Relaxed structures: amorphous Zn65Hf30In5 oxide

A learned potential made each cell by melting and quenching, and DFT then relaxed it at 0 K.

A cell of the glass, with its volume free (Hf13In2O57Zn28), relaxed in r2SCAN+rVV10:
100
Lattice="10.8333 0 0 0 10.8333 0 0 0 10.8333" pbc="T T T"
O 1.27 2.645 0.283
O 8.286 6.24 0.33
O 3.643 8.166 0.279
Hf 5.327 1.051 0.421
Zn 9.056 4.328 0.389
Zn 5.558 4.093 0.694
O 2.43 4.998 0.848
Hf 9.563 0.876 0.901
O 0.495 10.74 0.89
Zn 2.077 0.909 0.997
O 5.297 5.947 1.038
O 0.641 7.519 1.004
O 7.43 0.939 1.43
O 10.748 4.846 1.419
O 7.413 4.086 1.529
Zn 4.744 8.409 1.743
O 5.25 10.357 1.82
O 5.159 2.461 1.902
O 6.713 8.153 1.944
Zn 0.093 9.135 1.93
Hf 7.219 6.15 2.01
Hf 1.394 3.597 2.187
Zn 3.664 5.765 2.162
O 9.957 2.299 2.348
O 9.257 10.051 2.298
Hf 7.332 9.976 2.459
Zn 7.018 2.555 2.635
Zn 10.639 6.42 2.575
O 2.22 1.668 2.763
O 3.079 4.253 3.178
O 8.844 6.512 3.157
O 3.92 7.382 3.273
Zn 3.932 2.641 3.509
Zn 4.812 10.638 3.644
O 0.814 9.448 3.743
O 6.496 5.786 3.969
Zn 1.516 0.448 4.077
O 0.643 3.603 4.137
O 0.977 6.396 4.106
Hf 9.711 2.635 4.246
O 6.82 10.376 4.297
O 7.682 2.432 4.415
In 2.25 8.049 4.371
O 3.376 9.893 4.629
O 4.778 1.427 4.668
Zn 5.056 6.948 4.732
O 10.236 0.846 4.946
Zn 10.102 9.572 4.993
O 9.311 4.641 5.143
Hf 8.098 6.388 5.091
O 8.757 8.269 5.189
Hf 0.668 5.066 5.643
In 6.574 1.368 5.807
O 2.039 1.201 5.859
O 6.334 7.447 6.006
Zn 7.236 9.245 5.989
Hf 3.779 0.142 6.331
O 2.453 4.568 6.348
O 2.867 7.445 6.277
Zn 0.333 0.883 6.691
O 5.716 10.444 6.719
O 0.194 9.572 6.788
Zn 2.712 2.802 6.898
Zn 8.63 3.889 6.941
O 0.285 6.627 6.894
O 10.61 3.576 7.125
O 4.442 1.94 7.174
O 8.018 5.752 7.214
O 7.39 2.491 7.475
O 8.179 10.191 7.51
Hf 1.563 8.226 7.569
O 3.038 9.78 7.697
Zn 6.25 6.607 7.762
Zn 3.013 5.587 7.91
Zn 9.703 6.21 8.161
O 10.255 1.13 8.344
Zn 5.659 2.484 8.495
Zn 6.422 9.905 8.524
O 1.976 1.979 8.58
O 4.77 5.763 8.622
Hf 9.844 9.837 8.62
Zn 8.25 1.34 8.956
O 9.561 7.916 9.027
Zn 2.381 0.168 9.088
Hf 0.21 2.975 9.067
O 1.817 4.463 9.149
O 1.896 7.061 9.196
O 6.302 8.105 9.218
O 1.003 9.59 9.276
O 6.352 0.772 9.535
O 10.216 4.91 9.586
Zn 7.956 7.658 10.032
Zn 2.949 3.183 10.066
Zn 4.705 6.991 10.084
O 4.854 2.945 10.176
O 8.869 10.514 10.237
O 9.341 2.476 10.351
Hf 0.98 5.794 10.572
O 3.519 0.486 10.662
Zn 1.898 8.625 10.662

A cell of the glass, with its volume free (Hf13In2O57Zn28), relaxed in r2SCAN+rVV10:
100
Lattice="10.7083 0 0 0 10.7083 0 0 0 10.7083" pbc="T T T"
O 1.792 3.049 0.158
O 2.263 5.516 0.305
Zn 4.042 0.919 0.433
Zn 8.853 1.384 0.392
Zn 6.536 3.949 0.53
Hf 8.509 6.673 0.628
O 0.011 1.159 0.736
O 4.916 5.261 0.716
O 0.926 8.712 0.717
Hf 3.571 3.855 0.946
O 3.525 8.447 1.007
O 8.45 10.185 0.958
O 5.632 0.095 1.246
O 7.703 2.496 1.438
Zn 2.294 7.005 1.505
O 7.548 5.177 1.64
O 6.923 7.804 1.934
Zn 5.25 8.755 1.934
O 2.715 1.153 1.967
Hf 0.904 2.339 2.069
O 5.032 2.824 2.122
O 9.824 6.927 2.249
Zn 2.778 9.954 2.163
Zn 0.028 8.631 2.51
O 10.451 3.942 2.576
Zn 7.982 9.319 2.61
Hf 6.492 1.508 2.69
O 2.562 3.698 2.754
Zn 8.523 3.997 2.842
Zn 6.538 6.142 3.076
Zn 0.399 5.605 3.23
O 2.12 6.629 3.391
O 1.52 9.307 3.432
O 10.697 1.399 3.523
Zn 3.6 2.059 3.533
O 4.186 9.28 3.475
O 6.994 10.497 3.803
Zn 3.314 5.09 3.851
O 9.321 8.968 3.99
O 7.765 2.584 4.137
O 4.963 6.098 4.159
O 8.067 5.589 4.293
Zn 9.165 7.122 4.257
O 5.308 1.663 4.48
Zn 0.958 0.077 4.587
Hf 2.817 8.359 4.832
Zn 5.28 10.297 4.828
O 2.629 1.144 4.939
In 9.845 2.396 5.156
O 10.682 5.814 5.242
Zn 8.422 10.187 5.322
O 3.354 4.232 5.731
O 10.065 0.488 5.893
Hf 6.544 2.493 5.879
O 0.918 3.259 5.858
O 1.429 9.203 5.938
Zn 8.858 5.16 6.019
O 4.329 9.145 6.022
O 2.869 6.698 6.067
Hf 4.797 5.904 6.177
O 6.234 4.453 6.399
Hf 1.504 5.152 6.442
O 7.215 0.747 6.501
Hf 2.635 2.23 6.558
O 8.547 3.24 6.627
O 6.157 7.125 7.045
O 8.992 9.11 7.048
O 4.75 2.221 7.321
Hf 0.197 9.953 7.312
O 1.582 0.878 7.589
O 8.653 6.139 7.683
Zn 5.037 8.769 7.73
O 2.153 3.709 8.133
O 0.781 5.826 8.144
Zn 8.089 10.67 8.066
Zn 7.757 8.039 8.178
O 4.724 5.408 8.313
Hf 6.86 5.412 8.254
Zn 8.662 2.808 8.569
Zn 4.01 3.703 8.584
O 0.921 8.567 8.645
Zn 10.193 7.106 8.703
O 6.524 9.495 8.774
Zn 5.907 1.951 8.945
O 10.057 0.109 9.014
O 3.952 8.003 9.124
O 10.352 3.049 9.295
O 6.999 3.709 9.287
O 7.598 1.222 9.486
In 1.007 1.44 9.555
Hf 0.828 4.616 9.772
O 6.881 6.537 9.898
O 8.977 8.088 9.896
O 2.708 0.113 9.988
Hf 2.4 8.893 9.952
Zn 4.817 6.593 10.052
O 4.472 2.631 10.197
O 9.923 5.581 10.448
Zn 6.862 10.113 10.531
Zn 10.04 9.596 10.575

A cell of the glass, with its volume free (Hf13In2O57Zn28), relaxed in r2SCAN+rVV10:
100
Lattice="10.7428 0 0 0 10.7428 0 0 0 10.7428" pbc="T T T"
O 4.365 3.408 0.17
Zn 9.185 3.041 0.255
O 6.887 5.617 0.378
O 7.326 2.548 0.601
O 8.487 7.832 0.716
O 0.059 10.133 0.722
Zn 4.018 1.605 0.84
Hf 2.587 4.323 0.887
Hf 3.637 7.641 0.91
O 2.303 0.855 1.067
Zn 5.991 4.076 1.071
O 5.698 8.194 1.112
Zn 8.607 5.875 1.313
O 7.697 10.605 1.424
O 10.529 2.308 1.499
O 0.683 5.173 1.643
In 5.442 10.182 1.623
O 1.669 7.802 1.666
O 3.742 5.81 1.849
Zn 1.593 9.783 1.99
O 3.633 9.301 2.232
Zn 7.272 1.655 2.388
O 5.305 1.317 2.54
Hf 8.176 8.95 2.475
O 2.648 3.301 2.7
Zn 10.313 3.817 2.743
Zn 1.473 1.685 2.754
O 8.684 4.87 2.954
Hf 0.691 6.784 2.997
O 5.832 4.175 3.084
O 9.636 7.639 3.135
Zn 4.502 2.742 3.527
O 6.435 9.057 3.48
O 0.908 0.067 3.599
Zn 4.603 5.643 3.577
O 8.183 2.226 3.927
Zn 4.398 9.08 4.015
O 8.89 10.027 4.107
O 0.243 2.754 4.253
Zn 9.862 1.008 4.436
Hf 7.491 4.041 4.407
O 1.294 5.409 4.355
O 1.38 8.03 4.545
O 4.341 7.272 4.609
O 3.294 2.045 4.892
Hf 2.007 3.59 4.934
Zn 10.125 8.691 4.904
Zn 7.215 9.845 5.122
Zn 1.861 10.008 5.128
O 3.728 4.722 5.229
O 3.741 10.232 5.355
O 6 2.999 5.69
O 6.556 5.624 5.673
In 2.593 6.643 5.655
O 6.329 0.486 5.992
O 8.717 4.239 6.058
Zn 5.622 7.334 6.103
Hf 4.489 1.157 6.246
Zn 10.236 3.189 6.319
O 0.318 9.812 6.302
O 9.391 1.434 6.447
O 9.507 7.473 6.395
Zn 7.53 1.909 6.677
Zn 8.294 6.002 6.712
O 6.709 8.745 6.694
O 1.308 3.303 6.78
Hf 5.152 4.483 6.839
O 4.279 6.36 7.275
O 1.495 6.299 7.394
Hf 0.361 8.08 7.548
O 3.997 2.889 7.631
O 2.348 8.635 7.567
Zn 10.4 0.366 7.697
Zn 8.238 8.536 7.868
O 4.233 0.242 8.009
Zn 5.944 10.149 7.954
Zn 2.139 2.729 8.417
O 6.815 1.434 8.463
O 6.288 4.17 8.452
O 7.689 6.723 8.531
O 9.763 9.44 8.583
Hf 2.998 7.065 8.747
O 1.316 0.819 8.775
Zn 2.71 10.156 8.792
Zn 5.284 2.565 9.201
Zn 7.742 4.896 9.367
O 0.292 7.378 9.449
O 7.043 9.438 9.481
O 9.4 1.378 9.842
O 4.766 6.967 9.832
O 2.957 8.712 10.089
Hf 7.486 0.681 10.17
O 1.586 3.15 10.245
Hf 6.641 7.459 10.216
Zn 0.377 5.684 10.31
O 2.403 5.876 10.298
O 9.388 4.832 10.383
Zn 10.086 8.708 10.462
O 5.421 0.646 10.613
Hf 0.577 1.177 10.692

A cell of the glass, with its volume free (Hf13In2O57Zn28), relaxed in r2SCAN+rVV10:
100
Lattice="10.9158 0 0 0 10.9158 0 0 0 10.9158" pbc="T T T"
Hf 0.181 4.427 0
O 6.572 2.551 0.213
Zn 7.488 10.498 0.152
O 3.448 1.682 0.348
O 9.018 0.66 0.558
O 0.484 2.53 0.605
O 8.438 8.885 0.565
O 0.484 10.73 0.617
O 10.755 8.143 0.812
O 2.977 9.442 0.788
Zn 8.38 2.537 0.886
O 9.281 4.27 1.018
Hf 5.183 1.509 1.189
Hf 7.161 7.191 1.295
O 0.914 5.431 1.576
Hf 9.943 9.909 1.783
Zn 1.127 1.445 1.913
O 6.694 5.352 1.969
Zn 10.841 6.869 2.317
Zn 3.343 10.176 2.505
O 8.842 6.756 2.57
O 5.093 0.141 2.671
O 6.256 8.157 2.732
O 5.031 2.866 2.822
O 8.061 2.549 2.896
Hf 8.521 4.681 2.863
Zn 5.122 4.775 2.878
O 10.584 0.493 3.124
O 2.37 0.921 3.162
O 8.273 10.068 3.2
Zn 1.243 4.702 3.371
O 10.733 8.531 3.492
Zn 6.299 9.916 3.54
O 10.278 4.52 3.788
Zn 8.837 8.253 4.033
O 2.553 9.33 4.023
In 8.803 0.993 4.14
Zn 3.587 2.119 4.066
Zn 6.492 2.883 4.23
O 2.548 3.686 4.256
O 4.797 5.929 4.329
Zn 1.142 0.12 4.418
O 1.754 6.325 4.507
Zn 6.06 7.295 4.455
O 7.607 4.507 4.765
Hf 1.267 8.126 5.03
O 5.489 9.101 5.334
O 6.921 1.369 5.405
Zn 9.63 3.869 5.449
O 7.772 7.569 5.445
In 3.318 5.109 5.519
Zn 3.716 9.982 5.459
O 3.842 0.939 5.715
O 5.104 3.525 5.789
O 9.532 1.998 5.852
O 0.663 10.103 5.974
O 8.712 10.223 6.214
Zn 6.398 4.912 6.305
O 2.824 8.374 6.497
O 10.848 7.626 6.568
Zn 7.089 9.199 6.59
Zn 8.902 6.667 6.741
Hf 5.222 1.793 6.807
Zn 4.635 7.828 6.805
O 9.914 4.968 6.946
Hf 8.246 1.151 7.161
O 2.254 5.197 7.291
O 4.849 5.991 7.341
Hf 10.285 9.544 7.382
O 6.395 0.243 7.637
Zn 0.522 5.895 7.612
O 7.536 5.543 7.786
O 7.292 2.77 7.955
O 6.04 8.37 8.104
Zn 8.824 4.109 8.345
O 8.887 8.232 8.257
Zn 2.274 8.612 8.316
O 9.591 0.317 8.5
O 4.378 2.572 8.464
Hf 3.398 5.359 8.93
Zn 5.527 10.13 8.983
Hf 6.399 6.588 9.078
O 0.459 8.92 9.095
O 3.647 9.775 9.064
O 1.508 1.042 9.242
Zn 6.013 3.23 9.439
Zn 2.737 2.505 9.526
O 9.959 3.09 9.507
O 2.95 7.145 9.54
O 10.728 6.004 9.552
O 5.262 5.04 9.729
O 2.084 4.254 9.961
Hf 9.661 7.632 9.996
Hf 10.642 1.24 10.063
Zn 2.872 0.076 10.325
O 8.037 6.493 10.34
Zn 4.118 8.395 10.613
O 5.764 7.589 10.804
O 5.718 10.817 10.807
Zn 1.331 8.977 10.911

A cell of the glass, with its volume free (Hf13In2O57Zn28), relaxed in r2SCAN+rVV10:
100
Lattice="10.6004 0 0 0 10.6004 0 0 0 10.6004" pbc="T T T"
O 7.172 4.808 0.046
Zn 2.61 5.601 0.213
O 7.593 7.508 0.323
O 4.618 5.724 0.365
O 6.713 0.141 0.463
Hf 0.878 8.327 0.465
Hf 8.858 5.982 0.595
Zn 4.69 10.585 0.631
O 5.567 2.781 0.894
O 2.555 3.829 0.888
O 4.787 8.665 0.956
O 0.92 1.917 1.177
Zn 6.772 8.933 1.174
O 10.153 4.528 1.504
O 9.148 10.095 1.502
O 8.879 2.187 1.636
Hf 5.935 4.637 1.609
O 2.152 7.032 1.608
O 1.206 9.905 1.795
Hf 6.847 1.52 1.929
O 10.02 7.475 2.027
Zn 4.006 7.462 2.293
Hf 10.409 0.793 2.428
O 7.774 5.593 2.393
Hf 1.939 3.162 2.643
O 5.139 0.569 2.666
O 6.906 3.329 2.993
Hf 8.926 3.893 3.103
O 4.92 5.909 3.15
O 6.946 8.496 3.168
O 3.86 3.346 3.317
In 0.811 6.55 3.292
In 9.024 8.883 3.29
Zn 2.399 9.862 3.253
O 0.062 2.694 3.499
O 7.498 0.488 3.692
O 1.991 4.919 3.706
Zn 6.703 6.655 3.682
O 4.109 8.983 3.727
O 2.256 1.19 3.795
Zn 4.254 1.688 4.069
O 9.892 5.422 4.244
O 10.147 10.528 4.222
O 1.491 8.277 4.349
Hf 5.878 9.966 4.266
Hf 3.794 4.93 4.711
Zn 8.78 1.255 5.005
O 8.609 3.187 5.034
Zn 3.202 8.365 5.308
O 7.042 5.924 5.389
O 9.087 8.307 5.38
O 5.162 0.821 5.545
Zn 6.984 3.972 5.643
Zn 10.382 4.056 5.634
Zn 1.674 1.236 5.678
O 5.066 3.718 5.679
Zn 8.91 6.426 5.729
O 4.099 6.689 5.757
Zn 0.304 8.97 5.795
O 6.238 8.907 6.078
O 2.506 4.892 6.43
O 0.624 2.7 6.617
Zn 5.927 6.944 6.696
Zn 8.101 9.434 6.713
O 8.592 0.708 6.797
O 3.093 1.948 6.933
O 0.864 10.505 6.862
O 9.681 5.274 7.043
Hf 5.047 2.311 7.218
O 1.001 7.554 7.215
O 3.324 8.886 7.161
Zn 4.927 9.875 7.294
Hf 2.81 6.677 7.542
O 6.947 3.159 7.612
Zn 10.276 1.254 7.735
Hf 2.133 3.47 7.877
O 7.093 6.1 8.134
Zn 8.241 4.484 8.16
Zn 1.619 9.295 8.22
O 5.666 0.701 8.251
Zn 7.496 1.252 8.376
Zn 0.071 6.173 8.44
O 4.645 6.793 8.398
O 8.133 9.36 8.637
O 4.196 3.584 8.663
O 1.948 5.336 8.92
Zn 7.627 7.642 9.026
Zn 5.623 5.164 9.229
O 0.997 2.489 9.251
O 9.084 1.567 9.469
O 9.53 4.623 9.624
O 2.377 7.972 9.679
O 0.451 9.929 9.777
O 10.196 7.137 10.056
Zn 4.317 7.639 10.067
Zn 8.973 10.223 10.142
Zn 1.627 0.773 10.286
O 3.461 0.936 10.261
Zn 3.9 2.783 10.501
Hf 10.101 2.977 10.579

A cell of the glass, with its volume free (Hf13In2O57Zn28), relaxed in r2SCAN+rVV10:
100
Lattice="10.6395 0 0 0 10.6395 0 0 0 10.6395" pbc="T T T"
O 3.933 4.198 0.112
Hf 3.318 9.688 0.062
O 7.888 5.339 0.326
O 1.512 10.479 0.257
O 4.194 0.957 0.38
O 6.442 2.911 0.58
Zn 6.557 9.105 0.727
Hf 0.322 1.681 0.779
Zn 3.171 2.572 0.908
Zn 8.76 6.96 1.024
O 0.066 3.831 1.117
O 2.747 8.061 1.123
Hf 3.536 6.053 1.171
Zn 0.652 8.872 1.256
O 7.12 0.29 1.435
O 8.983 2.134 1.555
O 4.793 9.541 1.676
Zn 7.807 3.754 1.862
O 5.505 5.246 1.865
O 7.405 7.936 2.024
O 10.242 0.045 2.067
O 2.215 5.06 2.214
O 10.306 6.872 2.174
O 1.711 1.892 2.298
Hf 5.372 0.927 2.454
O 4.198 2.634 2.679
Hf 0.24 4.998 2.795
Zn 6.051 6.795 2.878
Hf 8.579 0.741 2.996
O 4.046 6.966 3.004
O 1.449 9.104 3.109
Hf 3.424 8.88 3.172
O 6.754 2.608 3.328
O 8.812 4.634 3.314
Zn 1.067 0.312 3.423
Zn 5.248 4.137 3.431
O 4.017 0.129 3.774
Zn 10.555 8.017 3.789
Zn 7.592 8.799 3.834
O 6.792 0.035 3.874
Hf 2.677 2.807 4.057
O 0.886 3.717 4.301
O 9.345 9.5 4.272
O 0.788 6.377 4.431
Zn 2.766 6.405 4.545
O 9.04 1.869 4.611
O 6.269 7.698 4.595
O 3.576 4.643 4.74
Hf 7.901 3.626 4.844
O 1.726 1.151 5.022
O 3.208 8.318 5.123
O 6.267 4.932 5.249
Zn 0.109 2.308 5.386
O 4.034 2.399 5.596
Zn 6.68 0.743 5.678
Zn 3.633 0.504 5.823
Zn 4.95 8.399 5.826
Zn 10.19 6.135 5.96
Zn 7.015 6.598 6.079
O 6.637 2.595 6.208
O 9.164 4.445 6.176
O 8.738 7.341 6.235
Zn 9.312 9.149 6.253
Hf 4.716 4.073 6.504
O 5.279 10.246 6.506
Zn 2.164 5.432 7.008
O 8.051 10.536 7.008
O 4.042 6.066 7.078
O 0.976 6.829 7.103
O 0.096 2.22 7.297
O 5.969 7.761 7.509
O 2.837 3.783 7.628
O 10.514 9.664 7.743
Zn 9.884 3.904 7.848
O 3.032 0.641 7.855
Zn 9.558 0.86 7.882
Zn 1.716 9.889 7.881
Zn 7.045 2.814 8.024
Zn 1.852 2.149 8.06
Hf 6.524 9.671 8.138
O 5.695 4.195 8.395
Hf 4.237 7.292 8.691
O 6.351 1.064 8.829
O 2.554 8.55 8.964
Zn 4.472 1.095 9.081
O 8.55 3.114 9.13
O 0.209 5 9.109
In 0.835 7.058 9.133
O 4.883 9.314 9.372
Zn 2.153 4.303 9.606
Zn 9.552 9.493 9.585
O 7.64 9.217 9.731
O 2.651 6.188 9.792
O 9.678 0.767 9.896
O 1.683 2.452 10.036
O 5.169 6.616 10.296
Zn 9.497 4.425 10.394
Hf 5.932 4.645 10.399
In 7.753 1.473 10.452
O 10.224 7.971 10.476
